Relaxed structures from a DFT study of P on S's site in free-standing monolayer 1T-HfS2

They can include metastable forms and reference structures, such as a clean host or a free molecule. Learned potentials proposed many of the starting structures, and made any amorphous part.

A slab (Hf36PS71, net moment 1 μB), relaxed in HSE06:
108
Lattice="21.8967 0 0 -10.9484 18.9631 0 0 0 19" pbc="T T F"
S 18.263 4.208 7.929
S 20.059 0.889 7.999
S 16.396 1.032 7.985
S 12.744 1.053 8.035
S 14.614 4.199 8.021
S 0.142 4.315 8.015
S -1.815 7.409 7.999
S 1.876 7.428 8.049
S 5.53 7.409 8.05
S 12.792 7.362 8.038
S 16.445 7.368 8.023
S 3.662 10.55 8.036
S 7.318 10.519 8.033
S 14.607 10.526 8.048
S -3.659 10.558 8.039
S -0.009 10.564 8.023
S 9.119 13.625 8.03
S 1.8 13.708 8.019
S 5.463 13.672 8.026
S 3.615 16.849 8.01
S 7.276 16.786 8.026
S -0.043 16.87 8.05
S 9.075 1.06 8.08
S 7.315 4.223 8.105
S 10.956 4.21 8.054
S 3.764 4.302 8.074
S 9.146 7.369 8.067
S 10.962 10.512 8.059
S -5.5 13.734 8.074
S -1.856 13.725 8.052
S 12.776 13.674 8.087
S 10.931 16.713 8.05
S -3.708 16.893 8.099
S 5.341 1.05 8.217
S -7.357 16.977 8.208
S 1.497 1.248 8.676
Hf -1.763 3.127 9.24
Hf 16.457 3.146 9.428
Hf -3.62 6.299 9.434
Hf -0.016 6.402 9.432
Hf 5.427 15.784 9.438
Hf 7.222 18.937 9.412
Hf 7.283 0.022 9.542
Hf 10.933 0.006 9.488
Hf 9.149 3.172 9.516
Hf 12.794 3.157 9.474
Hf 7.348 6.337 9.53
Hf 10.983 6.315 9.492
Hf 14.629 6.303 9.453
Hf 3.745 6.482 9.507
Hf -5.461 9.466 9.474
Hf -1.833 9.512 9.464
Hf 1.817 9.532 9.456
Hf 5.502 9.528 9.487
Hf 9.152 9.465 9.503
Hf 12.796 9.455 9.487
Hf 7.272 12.595 9.475
Hf 10.96 12.591 9.513
Hf 14.6 12.615 9.504
Hf -3.662 12.652 9.488
Hf -0.02 12.667 9.468
Hf 3.622 12.658 9.454
Hf 9.033 15.639 9.481
Hf -5.501 15.805 9.536
Hf -1.853 15.819 9.5
Hf 1.793 15.808 9.462
Hf 3.619 18.955 9.453
Hf 5.529 3.192 9.593
Hf 2.021 3.552 9.608
Hf 12.774 15.74 9.574
Hf 10.708 18.597 9.584
Hf 3.637 0.006 9.814
P 0.32 1.916 10.549
S 18.355 2.105 10.794
S -1.774 5.171 10.803
S 10.98 2.106 10.925
S 14.643 2.101 10.883
S 16.475 5.235 10.872
S 12.817 5.256 10.908
S -3.626 8.392 10.889
S 10.974 8.415 10.937
S 14.628 8.397 10.906
S -0.004 8.47 10.895
S 3.659 8.512 10.946
S 7.312 8.454 10.936
S -5.461 11.564 10.921
S -1.832 11.601 10.914
S 1.811 11.619 10.901
S 5.454 11.606 10.925
S 9.11 11.57 10.925
S 12.783 11.554 10.942
S 7.234 14.703 10.926
S 10.892 14.681 10.945
S -3.665 14.754 10.941
S -0.018 14.762 10.917
S 3.622 14.751 10.893
S -1.835 17.919 10.943
S 1.815 17.91 10.908
S 5.44 17.892 10.877
S 7.343 2.123 10.992
S 5.507 5.349 10.967
S 9.163 5.276 10.953
S 1.841 5.487 11.021
S -7.295 14.702 10.979
S -9.214 17.78 11.047
S 8.942 17.783 10.997
S 3.714 2.242 11.062
S -5.463 17.9 11.071

A slab (Hf36PS71, charge +2, net moment 1 μB), relaxed in rev-vdW-DF2:
108
Lattice="21.7761 0 0 -10.888 18.8586 0 0 0 19" pbc="T T F"
S 19.943 0.945 7.985
S 16.297 1.058 8.02
S 18.091 4.222 7.952
S 0.076 4.259 7.978
S 3.824 4.309 7.95
S -1.843 7.36 8.016
S 1.857 7.378 8.003
S 5.531 7.379 8.031
S -0.018 10.502 8.004
S 3.655 10.489 8.014
S 7.298 10.455 8.049
S 9.078 13.524 8.034
S -1.849 13.641 8.036
S 1.793 13.633 8.005
S 5.447 13.593 8.016
S 10.883 16.538 7.957
S 7.243 16.705 8.008
S -0.035 16.783 8.037
S 3.6 16.766 8.006
S 9.044 1.071 8.08
S 12.68 1.067 8.059
S 7.31 4.21 8.095
S 10.907 4.197 8.102
S 14.531 4.192 8.09
S 9.117 7.33 8.101
S 12.726 7.32 8.114
S 16.337 7.321 8.089
S 10.914 10.442 8.102
S -3.658 10.488 8.057
S 14.521 10.458 8.102
S -5.479 13.634 8.08
S 12.711 13.566 8.097
S -3.677 16.791 8.071
S 5.341 1.043 8.152
S -7.307 16.854 8.154
S 1.528 1.211 8.502
Hf 19.881 3.19 9.215
Hf 2.057 3.556 9.404
Hf -0.009 6.383 9.413
Hf 1.809 9.488 9.431
Hf 3.603 12.588 9.446
Hf 5.391 15.691 9.435
Hf 10.653 18.44 9.418
Hf 7.172 18.818 9.419
Hf 7.262 0.016 9.514
Hf 10.877 -0.001 9.505
Hf 12.699 3.14 9.543
Hf 16.302 3.124 9.532
Hf -3.628 6.322 9.53
Hf 3.741 6.464 9.469
Hf -5.443 9.434 9.542
Hf -1.816 9.47 9.47
Hf 5.477 9.479 9.496
Hf 7.232 12.519 9.498
Hf -3.633 12.583 9.504
Hf -0.018 12.6 9.463
Hf 8.975 15.53 9.474
Hf -5.456 15.705 9.514
Hf -1.837 15.728 9.495
Hf 1.782 15.717 9.464
Hf 3.593 18.839 9.472
Hf 5.517 3.179 9.552
Hf 9.099 3.154 9.558
Hf 7.317 6.306 9.558
Hf 10.919 6.284 9.57
Hf 14.533 6.277 9.565
Hf 9.102 9.412 9.559
Hf 12.72 9.404 9.57
Hf 10.9 12.512 9.56
Hf 14.521 12.544 9.559
Hf 12.709 15.633 9.555
Hf -7.232 18.843 9.735
P 0.417 1.857 10.378
S 18.272 2.094 10.831
S -1.749 5.132 10.828
S 1.844 5.393 10.941
S 0.011 8.41 10.902
S 3.628 8.451 10.938
S -1.81 11.539 10.934
S 1.802 11.545 10.907
S 5.413 11.542 10.946
S 7.197 14.633 10.942
S -0.015 14.676 10.927
S 3.605 14.668 10.908
S 8.952 17.707 10.95
S 1.804 17.799 10.935
S 5.424 17.787 10.906
S 7.269 2.1 10.995
S 10.905 2.077 10.987
S 14.548 2.062 10.964
S 3.629 2.234 10.977
S 9.091 5.241 11.014
S 12.73 5.218 11.01
S 16.385 5.209 10.972
S 5.448 5.302 10.958
S -3.585 8.372 10.962
S 7.254 8.406 10.982
S 10.902 8.373 11.02
S 14.549 8.368 11.01
S -5.419 11.519 10.987
S 9.049 11.516 10.983
S 12.71 11.507 11.015
S 10.836 14.631 10.963
S -7.256 14.655 10.997
S -3.643 14.683 10.957
S -9.19 17.74 10.982
S -5.439 17.808 11.05
S -1.835 17.815 10.957

A slab (Hf36PS71, charge +1), relaxed in rev-vdW-DF2:
108
Lattice="21.7761 0 0 -10.888 18.8586 0 0 0 19" pbc="T T F"
S 18.156 4.185 7.909
S 19.948 0.88 7.979
S 12.675 1.048 8.012
S 16.306 1.029 7.975
S 10.897 4.188 8.04
S 14.535 4.178 8.004
S 0.138 4.286 7.979
S 3.754 4.272 8.048
S 12.719 7.326 8.029
S 16.352 7.326 8.006
S -1.812 7.367 7.975
S 1.872 7.38 8.012
S 5.505 7.368 8.027
S -3.644 10.501 8.016
S -0.01 10.506 7.992
S 3.65 10.492 8.005
S 7.286 10.463 8.024
S 14.525 10.471 8.045
S -1.848 13.647 8.024
S 1.792 13.633 7.994
S 5.443 13.596 8.007
S 9.076 13.551 8.033
S 7.249 16.691 8.016
S -0.041 16.777 8.022
S 3.601 16.757 7.991
S 9.022 1.056 8.061
S 7.278 4.2 8.085
S 9.098 7.331 8.052
S 10.904 10.459 8.055
S 12.704 13.599 8.091
S -5.477 13.659 8.065
S 10.881 16.614 8.053
S -3.69 16.797 8.082
S 5.304 1.035 8.203
S -7.319 16.889 8.206
S 1.498 1.23 8.659
Hf -1.764 3.114 9.218
Hf 16.361 3.128 9.43
Hf -3.6 6.268 9.431
Hf -0.012 6.367 9.407
Hf -1.823 9.458 9.449
Hf 1.803 9.484 9.432
Hf 3.602 12.589 9.439
Hf 1.78 15.722 9.449
Hf 5.392 15.699 9.434
Hf 7.185 18.831 9.408
Hf 3.601 18.851 9.446
Hf 7.246 0.023 9.533
Hf 10.876 0.006 9.478
Hf 12.717 3.14 9.471
Hf 9.092 3.153 9.512
Hf 7.313 6.298 9.529
Hf 10.924 6.278 9.491
Hf 14.55 6.268 9.453
Hf 3.729 6.449 9.492
Hf -5.434 9.418 9.474
Hf 9.104 9.412 9.512
Hf 12.728 9.402 9.495
Hf 5.473 9.476 9.479
Hf 7.233 12.525 9.482
Hf 10.904 12.52 9.534
Hf -3.641 12.58 9.483
Hf -0.023 12.6 9.451
Hf 14.518 12.551 9.519
Hf 8.982 15.551 9.496
Hf -5.471 15.714 9.536
Hf -1.846 15.733 9.489
Hf 5.49 3.172 9.589
Hf 2.007 3.533 9.584
Hf 12.698 15.66 9.596
Hf 10.647 18.499 9.589
Hf 3.627 0 9.84
P 0.313 1.914 10.562
S 18.26 2.101 10.806
S -1.761 5.139 10.806
S 10.92 2.093 10.935
S 14.564 2.087 10.891
S 12.744 5.227 10.923
S 16.384 5.208 10.882
S -3.599 8.345 10.893
S -0.002 8.424 10.89
S 7.265 8.408 10.949
S 14.549 8.351 10.926
S 3.632 8.465 10.939
S -5.425 11.497 10.94
S -1.818 11.536 10.913
S 5.416 11.54 10.932
S 1.799 11.551 10.9
S 7.187 14.624 10.943
S -0.015 14.677 10.915
S 3.598 14.668 10.9
S -1.823 17.818 10.949
S 1.802 17.809 10.91
S 5.405 17.793 10.89
S 7.305 2.109 10.996
S 9.11 5.246 10.964
S 5.467 5.321 10.974
S 1.821 5.458 11.013
S 10.914 8.366 10.951
S 9.053 11.504 10.952
S 12.714 11.488 10.969
S -7.246 14.621 11.001
S 10.828 14.606 10.98
S -3.639 14.672 10.952
S 8.886 17.698 11.018
S 3.692 2.236 11.078
S -9.162 17.686 11.082
S -5.419 17.797 11.091

A slab (Hf36PS71, net moment 1 μB), relaxed in rev-vdW-DF2:
108
Lattice="21.7761 0 0 -10.888 18.8586 0 0 0 19" pbc="T T F"
S 1.82 1.042 8.021
S 5.44 1.042 7.994
S 9.071 1.044 7.987
S 12.705 1.045 7.99
S 16.333 1.043 8.002
S 19.95 1.042 8.022
S -0.003 4.199 8.02
S 3.618 4.185 7.996
S 7.26 4.189 7.981
S 10.891 4.189 7.983
S 14.522 4.191 7.994
S 18.163 4.179 8.013
S -1.814 7.33 8.005
S 1.808 7.334 7.994
S 5.443 7.336 7.981
S 9.076 7.337 7.978
S 12.71 7.336 7.987
S 16.339 7.329 7.998
S -3.628 10.475 7.996
S -0.002 10.474 7.995
S 3.625 10.478 7.988
S 7.258 10.481 7.985
S 10.892 10.484 7.988
S 14.522 10.48 7.994
S -5.446 13.623 7.997
S -1.816 13.619 7.991
S 1.813 13.62 7.99
S 5.442 13.624 7.992
S 9.075 13.625 7.996
S 12.701 13.629 8
S -7.262 16.766 8.006
S -3.634 16.763 7.996
S -0.001 16.762 7.99
S 3.63 16.764 7.996
S 7.256 16.766 8.003
S 10.886 16.783 8.015
Hf 7.256 0.005 9.446
Hf 10.889 0.002 9.439
Hf 14.521 0.003 9.45
Hf 5.423 3.146 9.429
Hf 9.067 3.143 9.432
Hf 12.708 3.142 9.437
Hf 16.353 3.14 9.445
Hf 3.621 6.266 9.429
Hf 7.254 6.284 9.424
Hf 10.887 6.285 9.427
Hf 14.52 6.281 9.444
Hf -5.441 9.426 9.446
Hf 1.817 9.424 9.447
Hf 5.44 9.425 9.433
Hf 9.071 9.431 9.428
Hf 12.702 9.43 9.438
Hf -7.262 12.579 9.447
Hf -3.629 12.572 9.442
Hf 0.001 12.571 9.44
Hf 3.632 12.572 9.44
Hf 7.26 12.58 9.438
Hf 10.885 12.579 9.446
Hf -1.816 15.717 9.44
Hf 1.816 15.717 9.44
Hf 9.081 15.737 9.448
Hf 3.623 0.008 9.461
Hf 18.155 0.006 9.466
Hf -0.002 0.057 9.516
Hf -1.769 3.115 9.516
Hf 1.775 3.121 9.506
Hf -3.621 6.268 9.45
Hf 0.003 6.276 9.459
Hf -1.813 9.424 9.451
Hf -9.085 15.735 9.453
Hf -5.448 15.72 9.452
Hf 5.448 15.718 9.451
S 3.659 2.092 10.914
S 7.263 2.102 10.884
S 10.886 2.098 10.884
S 14.51 2.097 10.893
S 18.121 2.088 10.923
S 5.45 5.242 10.881
S 9.074 5.242 10.878
S 12.699 5.24 10.886
S 16.329 5.239 10.899
S -1.812 5.254 10.924
S 1.826 5.266 10.914
S -3.63 8.382 10.898
S 0.003 8.391 10.901
S 3.636 8.382 10.885
S 7.262 8.381 10.878
S 10.887 8.381 10.88
S 14.516 8.383 10.89
S -5.443 11.525 10.893
S -1.815 11.529 10.893
S 1.815 11.527 10.891
S 5.444 11.522 10.885
S 9.072 11.521 10.887
S 12.703 11.523 10.891
S -7.258 14.667 10.899
S -3.626 14.666 10.893
S -0.001 14.667 10.889
S 3.624 14.664 10.892
S 7.256 14.661 10.894
S 10.886 14.666 10.901
S -9.059 17.807 10.925
S -5.434 17.81 10.901
S -1.812 17.811 10.89
S 1.809 17.809 10.892
S 5.432 17.805 10.904
S 9.054 17.794 10.923
P 0.009 2.102 11.022

A slab (Hf36PS71, charge -1), relaxed in rev-vdW-DF2:
108
Lattice="21.7761 0 0 -10.888 18.8586 0 0 0 19" pbc="T T F"
S 9.07 7.332 7.945
S 12.707 7.332 7.945
S 10.888 10.481 7.945
S 5.434 1.037 7.993
S 9.07 1.038 7.972
S 12.706 1.038 7.972
S 16.341 1.037 7.993
S 3.599 4.174 8.007
S 7.253 4.184 7.963
S 10.889 4.183 7.955
S 14.524 4.183 7.963
S 18.178 4.173 8.009
S -1.801 7.332 7.994
S 1.801 7.332 7.994
S 5.434 7.333 7.963
S 16.342 7.333 7.964
S -3.62 10.479 7.974
S 0 10.476 7.987
S 3.62 10.479 7.973
S 7.251 10.481 7.956
S 14.525 10.481 7.956
S -5.437 13.627 7.973
S -1.813 13.621 7.98
S 1.812 13.621 7.98
S 5.437 13.628 7.973
S 9.07 13.628 7.963
S 12.707 13.628 7.963
S -7.254 16.776 7.993
S -3.63 16.763 7.986
S 0 16.76 7.979
S 3.63 16.763 7.986
S 7.254 16.776 7.993
S 10.888 16.797 8.007
S 1.813 1.048 8.053
S 19.963 1.049 8.054
S 0 4.189 8.054
Hf 7.251 0.005 9.439
Hf 10.888 0.003 9.425
Hf 14.526 0.005 9.44
Hf 5.411 3.144 9.418
Hf 9.063 3.141 9.409
Hf 12.71 3.141 9.41
Hf 16.361 3.146 9.419
Hf -3.616 6.259 9.42
Hf 3.617 6.258 9.419
Hf 7.252 6.282 9.398
Hf 10.888 6.283 9.39
Hf 14.524 6.283 9.399
Hf -5.438 9.423 9.411
Hf -1.816 9.42 9.441
Hf 1.816 9.42 9.44
Hf 5.439 9.423 9.411
Hf 9.07 9.431 9.39
Hf 12.705 9.432 9.39
Hf -7.262 12.582 9.411
Hf -3.632 12.571 9.427
Hf 0 12.569 9.432
Hf 3.632 12.571 9.427
Hf 7.262 12.582 9.41
Hf 10.888 12.581 9.398
Hf -5.453 15.719 9.44
Hf -1.818 15.717 9.431
Hf 1.818 15.717 9.431
Hf 5.454 15.719 9.44
Hf 9.092 15.744 9.418
Hf 12.684 15.743 9.418
Hf 3.614 0.009 9.471
Hf 18.163 0.01 9.471
Hf 0.001 6.269 9.472
Hf 0.001 0.07 9.572
Hf -1.758 3.11 9.573
Hf 1.755 3.111 9.571
S 9.077 5.245 10.849
S 12.699 5.245 10.849
S 7.267 8.381 10.849
S 10.888 8.381 10.838
S 14.509 8.381 10.85
S 9.078 11.518 10.849
S 12.698 11.518 10.849
S 3.681 2.087 10.93
S 7.27 2.103 10.87
S 10.888 2.102 10.862
S 14.506 2.104 10.871
S 18.096 2.086 10.931
S 5.455 5.245 10.868
S 16.32 5.245 10.869
S -1.832 5.287 10.931
S 1.833 5.287 10.93
S -3.642 8.388 10.872
S 0 8.403 10.898
S 3.642 8.387 10.871
S -5.45 11.521 10.863
S -1.818 11.53 10.881
S 1.818 11.53 10.881
S 5.45 11.522 10.863
S -7.26 14.654 10.871
S -3.626 14.663 10.88
S 0 14.668 10.879
S 3.626 14.663 10.88
S 7.26 14.654 10.871
S 10.888 14.654 10.868
S -9.041 17.771 10.93
S -5.425 17.8 10.897
S -1.809 17.811 10.879
S 1.808 17.811 10.88
S 5.425 17.8 10.897
S 9.04 17.77 10.93
P 0.001 2.094 11.055
